Relaxed structures: P3121 AlPO4(10-10) on Cmc21 Zn2PN3(100)

1 cell of AlPO4(10-10) on 2 of Zn2PN3(100), with [1-210] along [001]; the film is strained by +0.6% and −0.1% in the plane and −0.7% along its normal. The learned potential PET-MAD placed the film on the substrate, for up to three pairs of terminations. DFT then relaxed up to 6 Å on each side of the interface, with the rest of the substrate held and the rest of the film rigid, and the same atoms of each slab alone.

The interface (15 Al, 48 N, 60 O, 31 P and 32 Zn atoms), relaxed in r2SCAN+rVV10:
186
Lattice="4.9199 0 0 0 10.8756 0 0 0 56" pbc="T T F"
N 1.987 1.644 6.781
N 4.447 3.795 6.782
N 1.987 7.082 6.781
N 4.447 9.233 6.782
Zn 0.092 1.952 6.867
Zn 2.554 3.486 6.869
Zn 0.092 7.389 6.867
Zn 2.554 8.924 6.869
P 2.394 0.882 8.131
P 4.854 4.558 8.132
P 2.394 6.32 8.131
P 4.854 9.996 8.132
N 4.109 0.652 8.15
N 1.65 4.788 8.152
N 4.109 6.09 8.15
N 1.65 10.226 8.152
N 1.997 1.648 9.509
N 4.457 3.79 9.509
N 1.997 7.086 9.509
N 4.457 9.228 9.509
Zn 0.005 1.855 9.733
Zn 2.465 3.583 9.732
Zn 0.005 7.293 9.733
Zn 2.465 9.021 9.732
Zn 2.457 0.866 11.282
Zn 4.915 4.571 11.282
Zn 2.457 6.304 11.282
Zn 4.915 10.009 11.282
N 4.45 1.066 11.486
N 1.99 4.371 11.486
N 4.45 6.504 11.486
N 1.99 9.809 11.486
P 4.857 1.851 12.83
N 1.639 2.075 12.83
N 4.099 3.363 12.83
P 2.397 3.587 12.83
P 4.857 7.289 12.83
N 1.639 7.513 12.83
N 4.099 8.8 12.83
P 2.397 9.025 12.83
N 4.45 1.066 14.174
N 1.99 4.371 14.174
N 4.45 6.504 14.174
N 1.99 9.809 14.174
Zn 2.459 0.866 14.364
Zn 4.919 4.572 14.364
Zn 2.459 6.303 14.364
Zn 4.919 10.01 14.364
Zn 4.919 1.853 15.95
Zn 2.459 3.584 15.95
Zn 4.919 7.291 15.95
Zn 2.459 9.022 15.95
N 1.99 1.653 16.141
N 4.45 3.785 16.141
N 1.99 7.09 16.141
N 4.45 9.223 16.141
N 4.099 0.644 17.484
P 2.397 0.868 17.484
P 4.857 4.57 17.484
N 1.639 4.794 17.484
N 4.099 6.082 17.484
P 2.397 6.306 17.484
P 4.857 10.008 17.484
N 1.639 10.232 17.484
N 1.983 1.657 18.827
N 4.448 3.786 18.832
N 1.986 7.095 18.83
N 4.446 9.219 18.83
Zn 4.913 1.86 19.03
Zn 2.459 3.587 19.023
Zn 4.916 7.286 19.037
Zn 2.455 9.022 19.036
Zn 2.454 0.86 20.572
Zn 4.912 4.574 20.617
Zn 2.458 6.299 20.587
Zn 4.916 10.005 20.587
N 4.443 1.067 20.801
N 1.987 4.366 20.783
N 4.448 6.516 20.814
N 1.987 9.797 20.821
N 1.629 2.073 22.135
N 4.085 3.369 22.149
P 4.84 1.857 22.17
P 2.374 3.607 22.171
P 4.842 7.261 22.208
N 1.633 7.508 22.179
N 4.094 8.801 22.174
P 2.386 9.026 22.201
Zn 2.555 0.784 23.383
Zn 2.543 6.183 23.443
Zn 0.083 10.101 23.431
N 4.457 1.079 23.53
N 1.943 4.364 23.5
N 4.441 6.495 23.548
N 1.988 9.815 23.553
Zn 0.016 4.585 23.661
O 4.227 3.823 25.395
O 3.528 1.538 26.391
P 4.388 2.829 26.456
O 0.926 2.392 26.723
Al 2.009 1.122 27.056
O 0.955 10.503 27.302
O 3.974 3.49 27.855
P 1.288 10.457 28.793
O 2.343 0.713 28.863
O 1.785 9.08 29.227
Al 4.771 3.804 29.289
O 1.517 3.289 29.556
O 0.11 10.824 29.753
O 4.645 5.347 30.046
O 3.806 2.554 30.513
O 3.915 7.678 30.521
Al 2.322 8.348 30.688
P 2.255 2.882 30.819
Al 4.846 1.065 31.049
P 4.767 6.522 31.02
O 1.29 7.003 31.153
O 1.537 1.708 31.474
O 2.279 4.073 31.762
O 2.406 9.662 31.862
O 4.278 6.046 32.397
O 4.181 0.46 32.539
Al 3.298 4.732 32.994
P 3.299 10.171 32.995
O 4.176 9.004 33.452
O 4.274 3.416 33.591
O 2.408 10.671 34.127
O 2.329 5.38 34.279
O 1.312 2.406 34.725
O 1.49 7.697 34.734
P 4.81 2.918 34.93
Al 4.814 8.354 34.93
Al 2.353 1.115 35.267
P 2.351 6.55 35.266
O 3.95 1.771 35.464
O 3.772 7.064 35.471
O 4.788 4.09 35.913
O 4.869 9.677 36.066
O 1.818 6.046 36.603
O 1.721 0.46 36.745
Al 0.838 4.732 37.2
P 0.839 10.171 37.201
O 1.716 9.004 37.658
O 1.814 3.416 37.797
O 4.868 10.671 38.333
O 4.789 5.38 38.485
O 3.771 2.406 38.931
O 3.95 7.697 38.94
P 2.35 2.918 39.136
Al 2.354 8.354 39.136
Al 4.813 1.115 39.473
P 4.811 6.55 39.471
O 1.49 1.771 39.67
O 1.312 7.064 39.678
O 2.328 4.09 40.119
O 2.409 9.677 40.272
O 4.278 6.046 40.809
O 4.181 0.46 40.951
Al 3.298 4.732 41.406
P 3.299 10.171 41.407
O 4.176 9.004 41.864
O 4.274 3.416 42.003
O 2.413 10.677 42.545
O 2.375 5.479 42.699
O 1.647 7.845 43.107
O 1.294 2.427 43.173
P 4.79 2.93 43.363
Al 0.002 8.501 43.351
Al 2.315 1.097 43.749
P 2.388 6.639 43.675
O 3.889 1.843 43.921
O 3.925 6.969 44.02
O 4.767 4.15 44.302
O 4.761 9.753 44.476
O 1.691 6.232 44.976
Al 0.027 5.624 45.138
O 1.589 0.51 45.174
P 0.612 10.328 45.737
O 1.548 9.11 46.104
O 4.421 5.648 46.727
O 4.649 10.778 46.808
Al 2.024 8.095 47.36
O 3.683 7.845 47.531
P 4.431 6.543 48.034
O 0.985 7.038 48.161
O 3.857 5.889 49.196

The strained slab of P3121 AlPO4(10-10) alone (15 Al, 60 O and 15 P atoms), relaxed in r2SCAN+rVV10:
90
Lattice="4.9199 0 0 0 10.8756 0 0 0 38.4" pbc="T T F"
O 4.171 3.701 7.253
O 3.546 1.496 8.427
P 4.348 2.845 8.408
O 0.895 2.446 8.772
Al 2 1.192 9.078
O 0.971 10.544 9.276
O 3.898 3.55 9.794
P 1.265 10.483 10.771
O 2.308 0.743 10.888
Al 4.735 3.832 11.21
O 1.754 9.097 11.191
O 1.472 3.314 11.517
O 0.069 10.831 11.716
O 4.614 5.36 12.005
O 3.76 2.574 12.467
O 3.887 7.696 12.475
Al 2.294 8.363 12.647
P 2.213 2.903 12.774
Al 4.8 1.09 12.996
P 4.737 6.537 12.973
O 1.261 7.018 13.11
O 1.486 1.738 13.436
O 2.246 4.094 13.719
O 2.372 9.678 13.82
O 4.243 6.068 14.352
O 4.146 0.482 14.493
Al 3.263 4.754 14.948
P 3.264 10.193 14.949
O 4.141 9.026 15.406
O 4.239 3.438 15.546
O 2.373 10.693 16.081
O 2.294 5.402 16.234
O 1.276 2.427 16.68
O 1.455 7.719 16.688
P 4.775 2.94 16.884
Al 4.779 8.376 16.884
Al 2.318 1.137 17.221
P 2.316 6.571 17.22
O 3.915 1.793 17.418
O 3.737 7.085 17.426
O 4.753 4.112 17.867
O 4.834 9.698 18.021
O 1.783 6.068 18.558
O 1.686 0.482 18.699
Al 0.803 4.754 19.154
P 0.804 10.193 19.155
O 1.681 9.026 19.612
O 1.779 3.438 19.752
O 4.833 10.693 20.287
O 4.754 5.402 20.44
O 3.736 2.427 20.886
O 3.914 7.719 20.895
P 2.315 2.94 21.09
Al 2.319 8.376 21.09
Al 4.778 1.137 21.427
P 4.776 6.571 21.426
O 1.455 1.793 21.624
O 1.277 7.085 21.632
O 2.293 4.112 22.073
O 2.374 9.698 22.227
O 4.243 6.068 22.764
O 4.146 0.482 22.905
Al 3.263 4.754 23.36
P 3.264 10.193 23.361
O 4.141 9.026 23.818
O 4.239 3.438 23.958
O 2.378 10.699 24.499
O 2.34 5.501 24.653
O 1.259 2.449 25.128
O 1.612 7.867 25.061
P 4.755 2.951 25.318
Al 4.887 8.523 25.305
P 2.353 6.661 25.629
Al 2.28 1.119 25.703
O 3.854 1.865 25.875
O 3.89 6.991 25.974
O 4.732 4.172 26.256
O 4.726 9.774 26.43
O 1.656 6.254 26.93
O 1.554 0.532 27.128
Al 4.912 5.646 27.092
P 0.577 10.349 27.691
O 1.512 9.131 28.059
O 4.386 5.67 28.682
O 4.614 10.8 28.762
Al 1.989 8.116 29.314
O 3.648 7.867 29.485
P 4.395 6.565 29.988
O 0.95 7.06 30.115
O 3.822 5.911 31.151
